Relaxed structures from a DFT study of these cases:
- N on O's site near the interface of amorphous HfO2 on amorphous InGa3Zn2O8
- N on O's site with added H near the interface of amorphous HfO2 on amorphous InGa3Zn2O8

They can include metastable forms and reference structures, such as a clean host or a free molecule. Learned potentials proposed many of the starting structures, and made any amorphous part.

A periodic cell (Ga30HHf40In10NO159Zn20, charge +2), relaxed in r2SCAN:
261
Lattice="11 0 0 0 11 0 0 0 25.96" pbc="T T T"
O 6.267 8.402 0.033
Ga 0.862 4.867 0.238
O 0.599 1.309 0.359
Ga 1.837 9.339 0.505
O 4.206 0.015 0.68
O 0.722 7.916 0.692
O 4.521 5.767 0.821
Zn 4.763 1.904 0.896
O 10.249 5.786 0.982
O 3.467 8.474 0.967
In 9.723 2.419 1.069
O 7.761 9.838 1.406
Zn 7.262 0.811 1.647
O 7.258 5.964 1.745
O 1.799 5.551 1.767
Zn 7.05 7.976 1.809
In 9.858 9.87 1.821
O 1.061 10.361 1.903
Ga 1.407 1.307 2.07
Zn 5.679 4.637 2.094
Ga 4.433 9.782 2.1
O 3.163 2.046 2.172
O 6.096 2.651 2.192
O 0.6 3.044 2.333
Ga 0.409 6.894 2.304
O 9.564 7.813 2.378
O 9.338 0.837 2.515
O 8.861 3.656 2.547
Zn 2.652 3.888 2.521
Ga 8.963 5.511 2.529
In 3.392 6.809 2.555
O 5.814 0.047 2.88
O 5.154 8.099 2.92
O 1.641 7.985 3.228
O 4.165 4.901 3.409
Zn 4.214 1.135 3.554
Zn 7.501 2.829 3.611
O 10.687 5.71 3.625
O 3.367 10.26 3.567
Ga 1.497 9.793 3.739
Ga 0.24 3.991 3.887
O 1.171 0.818 4.021
O 10.488 9.699 4.151
Ga 6.975 10.604 4.215
O 8.241 6.078 4.253
O 7.362 8.824 4.312
In 9.318 7.875 4.472
In 10.075 0.82 4.567
O 2.007 3.739 4.665
Ga 5.684 8.017 4.681
O 7.984 1.044 4.909
O 2.966 6.652 4.945
O 6.535 3.684 4.989
O 10.283 2.95 5.062
Ga 3.4 4.925 5.171
O 4.056 1.507 5.464
Ga 7.226 5.263 5.504
O 5.858 6.496 5.649
In 1.962 1.731 5.741
O 6.093 10.714 5.815
O 1.748 9.524 5.885
O 4.507 8.682 6.106
Zn 5.172 2.983 6.162
Ga 2.761 7.902 6.187
Ga 4.325 10.67 6.301
O 9.748 7.886 6.484
O 10.487 0.297 6.62
Ga 7.264 0.86 6.705
N 2.426 10.601 6.709
Ga 10.42 3.446 6.833
O 4.045 4.43 6.833
Zn 10.857 9.405 6.752
O 7.977 5.152 7.208
O 10.616 5.205 7.234
O 1.056 2.702 7.292
Zn 5.606 7.332 7.349
O 6.358 2.232 7.476
Ga 9.193 6.53 7.603
O 9.144 2.428 7.694
O 2.013 7.476 7.788
O 8.089 10.785 8.001
O 4.893 10.922 8.076
O 7.404 7.589 8.171
Ga 9.767 0.729 8.264
Zn 0.94 5.883 8.371
H 4.521 10.17 8.577
Ga 2.121 10.285 8.65
In 7.641 3.575 8.654
O 0.33 9.729 8.684
Ga 4.14 4.639 8.783
O 4.538 6.702 8.812
Ga 7.676 9.236 8.923
Zn 1.74 2.59 9
Zn 5.35 1.573 9.138
O 3.741 2.825 9.123
O 10.204 6.843 9.246
O 5.95 4.616 9.475
Ga 2.887 7.41 9.485
O 3.477 9.245 9.525
O 2.423 5.431 9.602
O 1.955 0.703 9.796
O 9.837 0.956 10.095
O 7.086 2.041 10.072
In 6.274 6.616 10.122
Ga 10.793 8.628 10.077
O 9.009 9.229 10.222
O 6.36 8.978 10.289
O 8.797 4.149 10.455
O 1.408 7.782 10.636
Ga 9.504 5.847 10.721
O 4.855 0.674 10.81
O 1.161 3.059 10.753
Ga 4.766 9.878 10.851
Ga 8.201 0.911 11.022
Zn 0.523 0.409 11.071
O 8.062 6.865 11.126
In 3.276 1.943 11.194
Ga 1.845 4.731 11.452
Zn 7.194 3.446 11.559
O 3.562 3.979 11.668
O 10.962 5.256 11.662
Ga 7.909 8.785 11.723
O 5.054 6.676 11.809
O 0.156 9.578 11.861
In 10.237 3.096 12.013
O 7.609 10.63 12.202
O 8.296 2.061 12.507
Ga 4.712 5.058 12.521
Ga 1.153 8.001 12.535
O 4.475 9.261 12.487
O 10.978 1.254 12.755
O 2.108 6.28 12.841
O 2.763 0.858 12.893
O 6.238 4.156 12.963
O 1.287 3.682 13.297
Zn 5.689 7.938 13.251
O 10.561 7.348 13.354
O 7.58 8.174 13.391
Zn 10.402 10.414 13.449
Zn 3.42 10.183 13.706
O 9.699 4.157 13.801
Hf 0.245 5.474 13.871
Hf 7.388 0.781 14.109
Hf 1.532 1.888 14.097
O 2.078 8.584 14.108
O 4.305 5.236 14.366
Zn 8.924 7.396 14.565
O 5.703 2.016 14.702
O 8.942 10.665 14.703
Hf 3.162 6.895 14.756
Hf 5.76 4.013 15.038
O 4.907 7.912 15.007
O 0.573 10.839 15.043
O 8.426 2.107 15.348
O 6.115 10.598 15.281
O 1.653 5.616 15.38
O 2.981 2.384 15.489
O 7.353 5.046 15.582
O 10.075 5.92 15.603
O 3.302 10.543 15.581
O 0.313 2.253 15.704
Hf 9.15 4.043 15.82
Hf 9.932 0.841 16.102
Hf 4.591 0.982 16.128
O 7.945 7.868 16.171
Hf 1.528 9.456 16.195
Hf 6.164 8.853 16.455
O 2.668 7.654 16.628
O 10.974 8.085 16.697
O 5.406 3.942 17.018
Hf 1.809 2.993 17.141
O 10.955 4.117 17.086
Hf 0.683 6.192 17.092
O 10.178 10.37 17.484
O 5.942 1.203 17.621
O 5.471 7.181 17.567
O 8.436 4.262 17.721
Hf 6.853 5.627 17.799
Hf 9.136 8.489 17.752
O 9.502 1.816 17.883
O 3.492 1.884 17.892
O 7.511 9.715 17.897
O 2.164 10.063 17.926
O 2.186 4.817 18.024
O 4.955 9.706 17.962
O 1.035 1.766 18.53
Hf 3.675 8.085 18.452
O 8.238 6.846 18.692
Hf 5.275 2.846 18.798
Hf 10.041 3.636 18.912
O 10.748 5.764 18.919
O 1.648 7.511 19.006
Hf 6.401 10.935 19.229
Hf 10.066 0.402 19.252
Hf 2.667 0.503 19.322
O 6.069 4.776 19.417
O 10.134 8.447 19.555
O 3.835 6.465 19.692
O 6.907 2.097 19.812
Hf 1.776 5.616 19.93
O 4.62 0.931 20.004
O 3.253 9.413 20.12
O 8.354 10.801 20.13
O 0.776 10.79 20.179
O 0.72 3.894 20.325
O 8.843 4.521 20.273
O 4.188 3.443 20.436
O 9.852 2.07 20.467
Hf 9.462 6.499 20.45
Hf 0.971 8.773 20.526
O 6.139 9.745 20.96
O 2.352 1.61 21.138
Hf 4.742 5.325 21.171
Hf 7.615 3.251 21.294
O 0.405 6.79 21.283
O 8.058 7.688 21.339
Hf 0.546 2.295 21.539
O 2.656 5.584 21.758
Hf 8.104 9.632 21.819
Hf 4.368 9.032 21.879
O 10.26 9.509 21.931
Hf 4.205 2.002 21.986
O 6.633 4.891 21.996
O 5.3 7.171 22.046
O 2.281 8.432 22.178
O 6.223 2.125 22.53
O 9.135 5.701 22.476
O 4.222 10.958 22.534
O 4.23 3.962 22.903
O 8.693 2.814 22.969
Hf 7.243 6.661 22.953
O 0.474 3.49 23.14
Hf 1.625 6.751 23.08
O 0.429 0.946 23.244
O 7.22 8.691 23.526
O 8.664 10.76 23.531
Hf 10.669 10.155 23.744
Hf 9.649 4.392 23.902
O 0.268 8.182 23.923
O 3.168 1.728 24.041
O 4.278 8.912 24.045
Hf 7.117 2.175 24.396
O 3.108 6.343 24.43
O 0.322 5.78 24.543
O 5.796 5.944 24.519
Hf 3.915 10.857 24.55
Hf 1.264 2.205 24.659
O 8.495 6.529 24.745
O 6.078 0.286 24.751
Hf 4.139 4.476 24.767
O 1.912 10.279 24.916
O 8.044 3.883 25.127
Hf 7.509 9.915 25.163
O 5.443 3.008 25.382
Hf 4.625 7.438 25.389
Hf 10.21 7.353 25.405
O 10.687 3.496 25.54
O 2.344 3.825 25.561
O 9.643 9.413 25.553
Zn 7.224 5.466 25.842
O 8.2 1.23 25.939

A periodic cell (Ga30HHf40In10NO159Zn20, charge +2), relaxed in r2SCAN:
261
Lattice="11 0 0 0 11 0 0 0 25.96" pbc="T T T"
O 8.209 1.373 0.016
O 6.114 8.495 0.001
Ga 0.839 4.898 0.224
O 0.578 1.321 0.39
Ga 1.809 9.413 0.525
O 4.207 0.048 0.654
O 0.649 8.017 0.694
O 4.457 5.817 0.82
Zn 4.725 1.939 0.931
O 10.179 5.882 0.943
O 3.413 8.509 0.984
In 9.746 2.439 1.111
O 7.764 9.792 1.306
Zn 7.277 0.742 1.599
O 7.24 6.034 1.707
Zn 6.966 8.001 1.711
In 9.855 9.926 1.691
O 1.739 5.589 1.754
Zn 5.604 4.707 2.025
O 1.009 10.396 1.954
Ga 1.402 1.338 2.114
O 6.04 2.773 2.139
Ga 4.432 9.815 2.071
O 3.133 2.073 2.162
O 0.542 3.053 2.341
Ga 0.384 6.979 2.309
O 8.858 3.733 2.514
Ga 8.941 5.593 2.505
O 9.627 7.976 2.482
O 9.303 0.809 2.567
Zn 2.613 3.9 2.598
In 3.353 6.828 2.598
O 5.847 0.076 2.813
O 5.163 8.113 2.923
O 1.649 8.021 3.254
O 4.148 4.934 3.41
Zn 7.408 2.975 3.47
O 3.354 10.31 3.502
O 10.622 5.773 3.58
Zn 4.194 1.13 3.653
Ga 1.52 9.836 3.774
Ga 0.156 4.052 3.862
O 1.168 0.862 4.074
O 8.201 6.18 4.22
Ga 6.86 10.637 4.272
In 9.289 7.96 4.542
O 7.29 8.888 4.549
O 10.633 9.715 4.48
In 10.057 0.869 4.63
O 1.875 3.893 4.625
Ga 5.718 7.891 4.667
O 2.985 6.635 4.972
O 8.021 0.786 5.131
O 10.211 3.014 5.061
O 6.764 3.593 5.09
O 3.892 2.163 5.192
Ga 3.382 4.865 5.191
Ga 7.336 5.238 5.502
O 5.654 0.103 5.604
O 5.865 6.352 5.596
In 1.987 1.773 5.798
O 1.973 9.589 6.016
Zn 5.254 3.032 6.166
Ga 2.776 7.841 6.24
O 4.603 8.487 6.204
O 9.737 8.013 6.559
Zn 10.888 9.56 6.555
O 10.794 0.503 6.731
Ga 7.042 0.654 6.817
Ga 10.495 3.609 6.783
Ga 4.573 10.245 6.789
O 4.112 4.512 6.873
N 2.679 10.634 6.871
O 10.609 5.377 7.138
O 1.167 2.952 7.27
O 7.958 5.236 7.258
Zn 5.661 7.063 7.355
O 6.358 2.215 7.521
Ga 9.147 6.653 7.652
O 9.268 2.674 7.775
O 2.011 7.484 7.845
O 8.317 10.76 7.859
O 5.821 10.498 8.137
Ga 9.718 0.963 8.165
O 7.374 7.621 8.2
Zn 0.933 5.874 8.356
In 7.632 3.6 8.654
Ga 2.261 10.237 8.736
Ga 4.148 4.587 8.799
Ga 7.45 9.375 8.839
O 0.403 9.627 8.761
O 4.54 6.614 8.863
Zn 1.709 2.579 8.993
Zn 5.456 1.478 9.132
O 3.754 2.76 9.114
H 10.955 10.431 9.097
O 10.195 6.799 9.3
Ga 2.889 7.336 9.532
O 5.965 4.564 9.554
O 2.386 5.385 9.618
O 3.507 9.15 9.559
O 1.929 0.673 9.787
O 9.958 0.839 10.014
O 7.197 1.945 10.039
O 8.949 9.221 10.148
In 6.29 6.605 10.152
Ga 10.694 8.497 10.173
O 6.38 8.893 10.386
O 8.808 4.089 10.488
O 4.812 0.621 10.701
O 1.389 7.746 10.668
O 1.172 3.005 10.772
Ga 9.495 5.776 10.756
Ga 4.793 9.82 10.787
Ga 8.331 0.846 11.005
Zn 0.628 0.399 11.194
In 3.296 1.938 11.157
O 8.081 6.812 11.167
Zn 7.192 3.369 11.537
Ga 1.843 4.694 11.458
O 3.567 3.958 11.67
O 10.97 5.21 11.688
Ga 7.907 8.76 11.687
O 5.044 6.656 11.829
O 0.114 9.535 11.87
In 10.242 3.074 12.054
O 7.679 10.612 12.205
O 8.328 2.023 12.49
Ga 4.733 5.025 12.52
O 4.517 9.297 12.472
Ga 1.154 7.958 12.553
O 2.693 0.803 12.802
O 10.935 1.216 12.796
O 2.112 6.235 12.859
O 6.245 4.095 12.952
Zn 5.693 7.949 13.236
O 1.281 3.629 13.314
O 10.565 7.307 13.369
O 7.588 8.169 13.38
Zn 10.347 10.357 13.459
Zn 3.413 10.164 13.668
O 9.698 4.135 13.831
Hf 0.253 5.435 13.892
Hf 7.396 0.754 14.094
Hf 1.544 1.835 14.108
O 2.09 8.551 14.099
O 4.323 5.198 14.368
Zn 8.905 7.353 14.55
O 5.704 1.981 14.699
O 8.919 10.627 14.734
Hf 3.173 6.853 14.752
Hf 5.778 3.977 15.035
O 4.91 7.88 14.995
O 0.557 10.807 15.029
O 8.426 2.085 15.339
O 6.107 10.569 15.254
O 1.665 5.576 15.394
O 2.994 2.351 15.471
O 3.273 10.539 15.535
O 7.368 5.016 15.586
O 10.083 5.891 15.621
O 0.322 2.23 15.703
Hf 9.158 4.011 15.846
Hf 9.931 0.822 16.095
Hf 4.6 0.933 16.123
O 7.937 7.805 16.175
Hf 1.53 9.429 16.173
Hf 6.167 8.829 16.427
O 2.67 7.632 16.616
O 10.973 8.068 16.687
O 5.409 3.96 17.015
Hf 1.819 2.976 17.131
O 10.96 4.092 17.101
Hf 0.683 6.174 17.093
O 10.172 10.353 17.476
O 5.973 1.223 17.591
O 5.473 7.194 17.579
Hf 9.133 8.469 17.737
O 8.44 4.261 17.752
Hf 6.856 5.628 17.789
O 9.517 1.816 17.868
O 3.508 1.866 17.87
O 4.935 9.744 17.877
O 7.507 9.694 17.861
O 2.17 10.034 17.904
O 2.189 4.798 18.022
Hf 3.673 8.092 18.437
O 1.057 1.741 18.515
O 8.236 6.837 18.708
Hf 5.283 2.847 18.782
Hf 10.049 3.634 18.931
O 10.745 5.754 18.923
O 1.646 7.504 18.996
Hf 10.083 0.398 19.233
Hf 6.409 10.939 19.18
Hf 2.694 0.48 19.297
O 6.091 4.771 19.419
O 10.125 8.429 19.539
O 3.829 6.452 19.662
O 6.915 2.112 19.805
Hf 1.779 5.609 19.918
O 4.642 0.933 19.973
O 3.283 9.42 20.095
O 8.352 10.806 20.081
O 0.793 10.782 20.16
O 0.745 3.875 20.32
O 8.89 4.522 20.348
O 9.89 2.052 20.447
O 4.193 3.439 20.421
Hf 9.451 6.507 20.465
Hf 0.959 8.77 20.505
O 6.126 9.727 20.864
O 2.383 1.569 21.117
Hf 4.734 5.33 21.152
Hf 7.575 3.273 21.295
O 0.386 6.777 21.28
O 8.053 7.685 21.353
Hf 0.585 2.259 21.513
O 2.653 5.591 21.741
Hf 8.073 9.64 21.758
Hf 4.381 9.045 21.871
O 10.254 9.505 21.88
Hf 4.216 2.006 21.978
O 6.621 4.923 21.999
O 5.263 7.17 22.022
O 2.279 8.432 22.128
O 6.22 2.153 22.542
O 4.289 10.972 22.532
O 9.098 5.762 22.616
O 8.7 2.768 22.927
O 4.219 3.968 22.885
Hf 7.18 6.71 22.979
O 0.525 3.461 23.118
Hf 1.612 6.766 23.054
O 0.423 0.953 23.232
O 6.992 8.786 23.385
O 8.646 10.716 23.475
Hf 10.66 10.164 23.692
Hf 9.711 4.301 23.817
O 0.302 8.215 23.899
O 3.172 1.733 24.017
O 4.171 8.918 24.029
Hf 7.1 2.232 24.418
O 3.058 6.331 24.416
O 0.28 5.795 24.519
O 5.747 5.982 24.525
Hf 3.93 10.869 24.549
Hf 1.279 2.178 24.681
Hf 4.116 4.481 24.746
O 6.124 0.309 24.767
O 8.311 6.98 24.828
O 1.907 10.364 24.94
O 8.031 4.027 24.993
Hf 7.477 9.845 25.066
O 5.427 3.031 25.373
Hf 10.194 7.385 25.355
Hf 4.523 7.453 25.394
O 10.677 3.514 25.534
O 2.319 3.834 25.534
O 9.66 9.492 25.491
Zn 7.265 5.578 25.793

A periodic cell (Ga30HHf40In10NO159Zn20, charge +2), relaxed in r2SCAN:
261
Lattice="11 0 0 0 11 0 0 0 25.96" pbc="T T T"
O 8.198 1.354 0.042
O 6.114 8.498 0.008
Ga 0.856 4.881 0.198
O 0.611 1.323 0.393
Ga 1.831 9.411 0.513
O 4.27 0.04 0.675
O 0.588 8.08 0.716
O 4.485 5.805 0.789
Zn 4.797 1.926 0.934
O 10.207 5.868 0.949
O 3.43 8.497 0.955
In 9.767 2.418 1.109
O 7.795 9.749 1.303
In 9.906 9.845 1.646
Zn 7.344 0.661 1.655
O 1.768 5.593 1.707
O 7.283 6.002 1.697
Zn 7.008 7.962 1.693
Zn 5.674 4.713 2.014
O 1.061 10.402 1.954
Ga 1.431 1.341 2.113
Ga 4.497 9.784 2.056
O 3.164 2.09 2.172
O 6.012 2.775 2.196
Ga 0.372 6.934 2.302
O 0.572 3.028 2.378
O 9.391 0.734 2.507
O 8.815 3.659 2.511
Zn 2.695 3.961 2.516
Ga 8.961 5.509 2.535
In 3.388 6.859 2.517
O 9.613 7.931 2.512
O 5.876 0.07 2.901
O 5.223 8.116 2.899
O 1.656 7.976 3.203
O 4.233 5.018 3.378
Zn 7.413 2.859 3.523
O 3.398 10.24 3.503
Zn 4.153 1.069 3.595
O 10.653 5.699 3.582
Ga 1.545 9.78 3.739
Ga 0.301 4.024 3.925
O 1.244 0.809 4.104
O 8.2 6.113 4.235
Ga 6.811 10.656 4.425
In 10.119 0.803 4.537
O 10.69 9.648 4.506
O 2.084 4.022 4.553
In 9.255 7.936 4.552
O 7.266 8.908 4.65
Ga 5.674 7.904 4.683
H 3.057 2.846 4.82
O 3.167 6.847 4.926
O 8.055 0.947 4.956
O 10.315 2.951 5.052
O 6.662 3.536 5.105
O 3.657 2.107 5.188
Ga 3.537 5.099 5.168
Ga 7.273 5.186 5.487
O 5.821 6.333 5.581
O 5.778 0.272 5.83
In 1.804 1.31 6.094
O 2.072 9.59 6.071
Zn 5.141 2.989 6.21
Ga 2.89 7.897 6.323
O 4.713 8.559 6.283
O 9.795 7.862 6.523
O 10.827 0.429 6.643
Zn 10.964 9.406 6.622
Ga 7.433 1.079 6.752
Ga 10.406 3.409 6.831
O 4.093 4.523 6.846
Ga 4.726 10.29 6.968
N 2.772 10.579 6.998
O 1.116 2.833 7.287
O 10.481 5.146 7.346
O 7.873 5.202 7.251
Zn 5.715 7.032 7.375
O 6.299 2.275 7.563
O 9.069 2.318 7.587
Ga 9.094 6.603 7.67
O 2.001 7.396 7.808
O 8.289 10.73 7.756
O 7.389 7.63 8.191
Ga 9.875 0.613 8.265
Zn 0.872 5.85 8.381
O 5.73 10.417 8.471
O 0.29 9.756 8.645
In 7.664 3.587 8.68
Ga 4.166 4.611 8.822
O 4.525 6.608 8.848
Ga 7.383 9.401 8.832
Ga 2.11 10.2 8.825
Zn 1.729 2.65 9.025
O 3.753 2.788 9.09
Zn 5.465 1.443 9.166
O 10.163 6.873 9.267
Ga 2.843 7.325 9.535
O 5.979 4.583 9.582
O 2.365 5.399 9.64
O 3.429 9.131 9.566
O 1.932 0.71 9.82
Ga 10.655 8.664 10.039
O 9.893 0.99 10.073
O 7.157 1.994 10.066
O 8.872 9.327 10.121
In 6.274 6.612 10.192
O 8.817 4.134 10.444
O 6.353 8.828 10.433
O 1.308 7.803 10.613
Ga 9.51 5.838 10.73
Ga 4.778 9.829 10.719
O 4.811 0.643 10.769
O 1.153 3.044 10.783
Ga 8.275 0.882 11.026
Zn 0.531 0.427 11.125
In 3.281 1.936 11.172
O 8.091 6.846 11.17
Zn 7.176 3.422 11.539
Ga 1.836 4.715 11.485
O 3.563 3.96 11.66
O 10.946 5.234 11.683
Ga 7.884 8.791 11.681
O 5.002 6.656 11.84
O 0.053 9.581 11.837
In 10.222 3.098 12.026
O 7.625 10.646 12.215
O 4.45 9.299 12.413
O 8.303 2.067 12.5
Ga 4.713 5.027 12.528
Ga 1.097 8.001 12.498
O 10.941 1.256 12.79
O 2.08 6.275 12.822
O 2.72 0.858 12.859
O 6.246 4.136 12.97
Zn 5.651 7.999 13.2
O 1.285 3.684 13.312
O 10.534 7.342 13.361
O 7.548 8.204 13.374
Zn 10.341 10.399 13.447
Zn 3.398 10.181 13.642
O 9.693 4.147 13.827
Hf 0.224 5.475 13.878
Hf 7.376 0.783 14.091
Hf 1.527 1.885 14.092
O 2.049 8.575 14.066
O 4.285 5.209 14.37
Zn 8.883 7.4 14.522
O 5.688 2.008 14.701
Hf 3.149 6.888 14.712
O 8.902 10.654 14.721
Hf 5.749 4.001 15.039
O 4.889 7.905 14.974
O 0.531 10.814 15.028
O 6.091 10.591 15.248
O 8.418 2.109 15.343
O 1.644 5.619 15.369
O 2.985 2.374 15.48
O 3.267 10.541 15.524
O 7.344 5.037 15.598
O 10.064 5.915 15.617
O 0.328 2.228 15.717
Hf 9.139 4.039 15.834
Hf 9.917 0.836 16.088
Hf 4.579 0.948 16.11
Hf 1.525 9.446 16.149
O 7.93 7.829 16.157
Hf 6.154 8.842 16.4
O 2.665 7.649 16.594
O 10.967 8.086 16.682
O 5.395 3.972 17.021
Hf 1.808 2.977 17.131
O 10.951 4.106 17.087
Hf 0.674 6.191 17.075
O 10.142 10.367 17.475
O 5.958 1.228 17.584
O 5.467 7.201 17.56
Hf 9.124 8.481 17.721
O 8.433 4.27 17.752
Hf 6.848 5.637 17.781
O 7.491 9.7 17.849
O 9.511 1.827 17.87
O 3.495 1.867 17.874
O 4.924 9.746 17.869
O 2.147 10.049 17.896
O 2.184 4.805 18.007
Hf 3.671 8.094 18.412
O 1.044 1.752 18.535
O 8.235 6.846 18.694
Hf 5.277 2.851 18.773
Hf 10.044 3.641 18.917
O 10.747 5.757 18.916
O 1.646 7.504 18.977
Hf 10.078 0.409 19.228
Hf 6.401 10.938 19.161
Hf 2.687 0.48 19.292
O 6.083 4.779 19.415
O 10.128 8.43 19.524
O 3.832 6.463 19.654
O 6.912 2.116 19.796
Hf 1.782 5.609 19.899
O 4.639 0.932 19.972
O 3.273 9.422 20.08
O 8.345 10.806 20.072
O 0.784 10.788 20.169
O 0.744 3.881 20.319
O 8.89 4.531 20.343
O 9.874 2.063 20.449
O 4.188 3.439 20.412
Hf 9.458 6.513 20.444
Hf 0.963 8.769 20.481
O 6.122 9.719 20.851
O 2.388 1.565 21.122
Hf 4.745 5.329 21.133
Hf 7.592 3.26 21.284
O 0.392 6.783 21.269
O 8.052 7.678 21.34
Hf 0.588 2.257 21.496
O 2.66 5.586 21.725
Hf 8.061 9.635 21.742
Hf 4.378 9.04 21.85
O 10.238 9.487 21.869
Hf 4.229 2.001 21.96
O 6.634 4.915 21.987
O 5.268 7.165 22.019
O 2.285 8.43 22.113
O 6.233 2.147 22.539
O 4.295 10.964 22.524
O 9.112 5.757 22.625
O 8.717 2.751 22.922
O 4.233 3.963 22.874
Hf 7.194 6.695 22.963
Hf 1.628 6.762 23.032
O 0.547 3.443 23.115
O 0.43 0.939 23.226
O 7.004 8.772 23.382
O 8.636 10.725 23.456
Hf 10.646 10.158 23.663
Hf 9.73 4.279 23.803
O 0.325 8.216 23.898
O 3.204 1.729 24.018
O 4.181 8.915 24.013
Hf 7.126 2.211 24.411
O 3.071 6.314 24.401
O 0.297 5.786 24.509
O 5.774 5.967 24.509
Hf 3.97 10.868 24.543
O 6.135 0.297 24.748
Hf 1.305 2.15 24.669
Hf 4.133 4.461 24.735
O 8.319 6.981 24.832
O 8.059 4.006 24.989
O 1.95 10.383 24.95
Hf 7.485 9.829 25.057
Hf 4.551 7.438 25.349
Hf 10.206 7.366 25.33
O 5.459 3.024 25.37
O 10.693 3.497 25.529
O 2.34 3.815 25.533
O 9.649 9.481 25.453
Zn 7.293 5.556 25.779
